Relaxed crystal structures

In7GaO12 (C2/c), relaxed in HSE06:
{"group": "C2/c", "cell": {"a": 14.146, "b": 10.03, "c": 10.028, "beta": 134.82}, "sites": [["In", "4a", 0, 0, 0], ["In", "4e", 0, 0.2203, 0.25], ["In", "4e", 0, 0.7094, 0.25], ["In", "8f", 0.2148, 0.2511, 0.7175], ["In", "8f", 0.2448, 0.4976, 0.5301], ["Ga", "4b", 0, 0.5, 0], ["O", "8f", 0.0847, 0.3727, 0.4547], ["O", "8f", 0.0981, 0.1343, 0.7415], ["O", "8f", 0.1272, 0.3664, 0.0389], ["O", "8f", 0.1338, 0.4148, 0.7621], ["O", "8f", 0.1347, 0.1394, 0.2295], ["O", "8f", 0.1395, 0.0983, 0.5061]]}

In3GaO6 (R-3), relaxed in HSE06:
{"group": "R-3", "cell": {"a": 8.926, "c": 10.566}, "sites": [["In", "18f", 0.0424, 0.2666, 0.2069], ["Ga", "3a", 0, 0, 0], ["Ga", "3b", 0, 0, 0.5], ["O", "18f", 0.0249, 0.2044, 0.4028], ["O", "18f", 0.0266, 0.185, 0.8825]]}

ScInO3 (R-3), relaxed in HSE06:
{"group": "R-3", "cell": {"a": 5.407, "c": 14.4}, "sites": [["Sc", "6c", 0, 0, 0.1459], ["In", "6c", 0, 0, 0.358], ["O", "18f", 0.0078, 0.3027, 0.7519]]}

ScInO3 (R3c), relaxed in HSE06:
{"group": "R3c", "cell": {"a": 5.4, "c": 14.456}, "sites": [["Sc", "6a", 0, 0, 0.146], ["In", "6a", 0, 0, 0.3583], ["O", "18b", 0.2919, -0.0142, 0.2485]]}

In2O3 (R-3c), relaxed in HSE06:
{"group": "R-3c", "cell": {"a": 5.492, "c": 14.566}, "sites": [["In", "12c", 0, 0, 0.1432], ["O", "18e", 0.2971, 0, 0.25]]}

In3AlO6 (R-3), relaxed in HSE06:
{"group": "R-3", "cell": {"a": 8.835, "c": 10.444}, "sites": [["In", "18f", 0.0422, 0.2669, 0.2066], ["Al", "3a", 0, 0, 0], ["Al", "3b", 0, 0, 0.5], ["O", "18f", 0.0253, 0.1986, 0.4032], ["O", "18f", 0.0265, 0.1829, 0.8873]]}
